Relaxed crystal structures

Ba2ZrTiS6 (P3m1), relaxed in r2SCAN+rVV10:
{"group": "P3m1", "cell": {"a": 6.797, "c": 6.035}, "sites": [["Ba", "1b", "1/3", "2/3", 0.75], ["Ba", "1c", "2/3", "1/3", 0.2036], ["Ti", "1a", 0, 0, -0.0096], ["Zr", "1a", 0, 0, 0.4902], ["S", "3d", 0.1677, 0.8323, 0.2157], ["S", "3d", 0.8313, 0.1687, 0.7404]]}

Ba2TiNbS6 (P-6m2), relaxed in r2SCAN+rVV10:
{"group": "P-6m2", "cell": {"a": 6.81, "c": 11.48}, "sites": [["Ba", "1e", "2/3", "1/3", 0], ["Ba", "1f", "2/3", "1/3", 0.5], ["Ba", "2h", "1/3", "2/3", 0.2607], ["Nb", "2g", 0, 0, 0.1237], ["Ti", "2g", 0, 0, 0.3747], ["S", "3j", 0.1717, 0.8283, 0], ["S", "3k", 0.1657, 0.8343, 0.5], ["S", "6n", 0.8315, 0.1685, 0.2505]]}

BaTiS3 (P63/mmc), relaxed in r2SCAN+rVV10:
{"group": "P6_3/mmc", "cell": {"a": 6.793, "c": 11.333}, "sites": [["Ba", "2a", 0, 0, 0], ["Ba", "2c", "1/3", "2/3", 0.25], ["Ti", "4f", "1/3", "2/3", 0.6188], ["S", "6g", 0.5, 0, 0], ["S", "6h", 0.1699, 0.3398, 0.75]]}

Ba2ZrTiS6 (P63mc), relaxed in r2SCAN+rVV10:
{"group": "P6_3mc", "cell": {"a": 6.901, "c": 11.682}, "sites": [["Ba", "2a", 0, 0, 0], ["Ba", "2b", "1/3", "2/3", 0.2407], ["Ti", "2b", "1/3", "2/3", 0.6124], ["Zr", "2b", "1/3", "2/3", 0.8748], ["S", "6c", 0.505, 0.495, -0.0088], ["S", "6c", 0.1683, 0.8317, 0.7333]]}

BaTiS3 (C2221), relaxed in r2SCAN+rVV10:
{"group": "C222_1", "cell": {"a": 6.852, "b": 11.727, "c": 11.35}, "sites": [["Ba", "4a", 0.0139, 0, 0], ["Ba", "4b", 0, 0.3406, 0.25], ["Ti", "8c", 0.0164, 0.3332, 0.6168], ["S", "4a", 0.5467, 0, 0], ["S", "8c", 0.2838, 0.2493, -0.0184], ["S", "4b", 0, 0.8284, 0.25], ["S", "8c", 0.2463, 0.415, 0.7383]]}

Ba2TiSnS6 (P-3m1), relaxed in r2SCAN+rVV10:
{"group": "P-3m1", "cell": {"a": 6.814, "c": 5.957}, "sites": [["Ba", "2d", "1/3", "2/3", 0.2574], ["Ti", "1a", 0, 0, 0], ["Sn", "1b", 0, 0, 0.5], ["S", "6i", 0.1689, 0.8311, 0.7579]]}
